Relaxed structures: P63/m PrBr3(10-10) on Pc Ag2ZnSiS4(010)

3 cells of PrBr3(10-10) on 2 of Ag2ZnSiS4(010), with [1-210] along [101]; the film is strained by −0.9% and −4.0% in the plane and +3.2% along its normal. The learned potential PET-MAD placed the film on the substrate, for up to three pairs of terminations. DFT then relaxed up to 6 Å on each side of the interface, with the rest of the substrate held and the rest of the film rigid, and the same atoms of each slab alone.

The interface (24 Ag, 54 Br, 18 Pr, 48 S, 12 Si and 12 Zn atoms), relaxed in r2SCAN+rVV10:
168
Lattice="-0.0649 7.8577 0 -12.8041 0 0 0 0 53.76" pbc="T T F"
S -9.111 6.219 6.877
S -2.709 6.219 6.877
S -8.763 1.838 7.202
S -2.361 1.838 7.202
S -11.722 0.064 7.804
S -5.319 0.064 7.804
Ag -6.874 5.83 7.757
Ag -0.472 5.83 7.757
Zn -6.648 1.883 7.942
Zn -0.246 1.883 7.942
Si -9.566 0.031 8.017
Si -3.163 0.031 8.017
Ag -9.454 4.118 8.23
Ag -3.052 4.118 8.23
S -12.057 3.829 8.575
S -5.655 3.829 8.575
S -9.016 7.838 10.103
S -2.614 7.838 10.103
Ag -6.467 7.834 10.158
Ag -0.065 7.834 10.158
Si -12.796 3.986 10.58
Si -6.394 3.986 10.58
S -8.525 4.074 10.65
S -2.123 4.074 10.65
Ag -9.718 1.981 11.414
Ag -3.316 1.981 11.414
S -11.953 5.757 11.405
S -5.551 5.757 11.405
Zn -9.613 5.993 11.355
Zn -3.211 5.993 11.355
S -12.208 2.172 11.55
S -5.806 2.172 11.55
S -9.026 6.128 13.627
S -2.624 6.128 13.627
S -8.75 1.79 13.784
S -2.348 1.79 13.784
Zn -6.426 2.027 13.8
Zn -0.024 2.027 13.8
Ag -6.543 5.905 13.761
Ag -0.141 5.905 13.761
S -11.713 0.139 14.552
S -5.311 0.139 14.552
Si -9.587 0.037 14.651
Si -3.185 0.037 14.651
Ag -9.635 3.929 14.855
Ag -3.233 3.929 14.855
S -12.156 3.872 15.027
S -5.754 3.872 15.027
S -8.988 7.801 16.678
S -2.586 7.801 16.678
Ag -6.402 0 16.85
Ag 0 0 16.85
Si -12.821 3.966 17.054
Si -6.419 3.966 17.054
S -8.544 4.068 17.153
S -2.143 4.068 17.153
Ag -9.712 1.976 17.944
Ag -3.31 1.976 17.944
S -11.983 5.719 17.921
S -5.581 5.719 17.921
Zn -9.659 5.955 17.905
Zn -3.257 5.955 17.905
S -12.194 2.199 18.078
S -5.792 2.199 18.078
S -2.609 6.126 20.137
S -9.064 6.115 20.177
S -8.746 1.848 20.327
S -2.323 1.871 20.296
Zn -6.397 2.088 20.341
Ag -0.109 5.898 20.316
Ag -6.583 6.02 20.255
Zn -12.786 2.064 20.354
Si -3.146 0.082 21.094
S -11.709 0.158 21.123
S -5.275 0.189 21.058
Si -9.574 0.071 21.155
Ag -3.232 3.94 21.533
S -5.784 3.978 21.513
Ag -9.62 3.915 21.613
S -12.167 3.884 21.666
S -2.452 7.775 23.082
S -8.918 7.789 23.167
Ag -6.272 0.152 23.444
Ag -12.626 0.08 23.543
Si -6.343 4.016 23.592
Si -12.825 3.949 23.727
Zn -3.418 5.855 23.785
S -8.505 4.047 23.934
S -2.165 3.989 23.898
Zn -9.876 5.846 23.873
Ag -3.504 1.856 24.152
Ag -9.923 1.982 24.162
S -5.549 5.787 24.466
S -12.006 5.708 24.614
S -5.824 2.32 24.676
S -12.295 2.234 24.851
Br -2.217 0.151 26.53
Br -10.289 0.124 26.657
Br -6.38 0.076 26.924
Br -2.095 3.384 27.926
Br -10.514 3.396 28.016
Pr -12.694 1.3 28.105
Br -6.341 3.415 28.16
Pr -4.201 1.281 28.484
Pr -8.418 1.288 28.626
Br -12.743 6.079 28.661
Br -4.211 6.064 28.82
Br -8.48 6.059 28.896
Br -1.935 0.52 30.312
Br -10.704 0.515 30.381
Br -6.255 0.512 30.578
Pr -2.047 5.315 30.741
Pr -6.329 5.244 30.825
Pr -10.635 5.288 30.774
Br -12.75 3.209 30.874
Br -4.125 3.171 31.003
Br -8.504 3.155 31.084
Br -12.744 6.528 32.534
Br -8.476 6.528 32.534
Br -4.208 6.528 32.534
Br -10.603 3.937 33.738
Br -6.335 3.937 33.738
Br -2.067 3.937 33.738
Br -10.622 7.332 35.247
Br -6.354 7.332 35.247
Br -2.086 7.332 35.247
Pr -12.744 5.222 35.473
Pr -8.476 5.222 35.473
Pr -4.208 5.222 35.473
Br -12.714 2.122 35.88
Br -8.446 2.122 35.88
Br -4.178 2.122 35.88
Br -10.601 4.415 37.482
Br -6.333 4.415 37.482
Br -2.065 4.415 37.482
Pr -10.573 1.315 37.891
Pr -6.305 1.315 37.891
Pr -2.037 1.315 37.891
Br -12.758 7.063 38.116
Br -8.49 7.063 38.116
Br -4.222 7.063 38.116
Br -12.711 2.599 39.625
Br -8.443 2.599 39.625
Br -4.175 2.599 39.625
Br -10.571 0.008 40.829
Br -6.303 0.008 40.829
Br -2.035 0.008 40.829
Br -10.587 3.378 42.373
Br -6.319 3.378 42.373
Br -2.051 3.378 42.373
Pr -12.711 1.271 42.598
Pr -8.443 1.271 42.598
Pr -4.175 1.271 42.598
Br -12.749 6.042 42.961
Br -8.481 6.042 42.961
Br -4.213 6.042 42.961
Br -10.566 0.461 44.624
Br -6.298 0.461 44.624
Br -2.03 0.461 44.624
Pr -10.604 5.268 45
Pr -6.336 5.268 45
Pr -2.068 5.268 45
Br -12.722 3.107 45.316
Br -8.454 3.107 45.316
Br -4.186 3.107 45.316
Br -12.747 6.248 46.846
Br -8.479 6.248 46.846
Br -4.211 6.248 46.846

The strained slab of P63/m PrBr3(10-10) alone (54 Br and 18 Pr atoms), relaxed in r2SCAN+rVV10:
72
Lattice="-0.0649 7.8577 0 -12.8041 0 0 0 0 33.6" pbc="T T F"
Br -6.295 0.347 6.71
Br -10.564 0.351 6.711
Br -2.029 0.355 6.708
Br -10.587 3.466 8.219
Br -6.319 3.464 8.215
Br -2.049 3.466 8.22
Pr -12.706 1.32 8.557
Pr -8.436 1.319 8.554
Pr -4.17 1.317 8.554
Br -12.75 6.131 8.884
Br -8.477 6.132 8.885
Br -4.211 6.131 8.884
Br -10.561 0.543 10.566
Br -6.297 0.54 10.564
Br -2.028 0.539 10.566
Pr -10.607 5.316 10.891
Pr -6.338 5.317 10.895
Pr -2.072 5.318 10.894
Br -12.732 3.212 11.115
Br -8.46 3.212 11.117
Br -4.194 3.213 11.115
Br -12.747 6.562 12.656
Br -8.479 6.562 12.656
Br -4.211 6.562 12.656
Br -10.607 3.971 13.86
Br -6.339 3.971 13.86
Br -2.071 3.971 13.86
Br -10.625 7.366 15.368
Br -6.357 7.366 15.368
Br -2.089 7.366 15.368
Pr -12.747 5.255 15.595
Pr -8.479 5.255 15.595
Pr -4.211 5.255 15.595
Br -12.717 2.156 16.002
Br -8.449 2.156 16.002
Br -4.181 2.156 16.002
Br -10.605 4.449 17.604
Br -6.337 4.449 17.604
Br -2.069 4.449 17.604
Pr -10.576 1.349 18.012
Pr -6.308 1.349 18.012
Pr -2.04 1.349 18.012
Br -12.761 7.097 18.238
Br -8.493 7.097 18.238
Br -4.225 7.097 18.238
Br -12.715 2.633 19.746
Br -8.447 2.633 19.746
Br -4.179 2.633 19.746
Br -10.574 0.042 20.95
Br -6.306 0.042 20.95
Br -2.038 0.042 20.95
Br -10.591 3.412 22.494
Br -6.322 3.412 22.494
Br -2.054 3.412 22.494
Pr -12.714 1.305 22.719
Pr -8.446 1.305 22.719
Pr -4.178 1.305 22.719
Br -12.753 6.075 23.083
Br -8.485 6.075 23.083
Br -4.217 6.075 23.083
Br -10.57 0.495 24.746
Br -6.302 0.495 24.746
Br -2.034 0.495 24.746
Pr -10.608 5.302 25.121
Pr -6.34 5.302 25.121
Pr -2.072 5.302 25.121
Br -12.726 3.141 25.438
Br -8.458 3.141 25.438
Br -4.19 3.141 25.438
Br -12.75 6.281 26.968
Br -8.482 6.281 26.968
Br -4.214 6.281 26.968
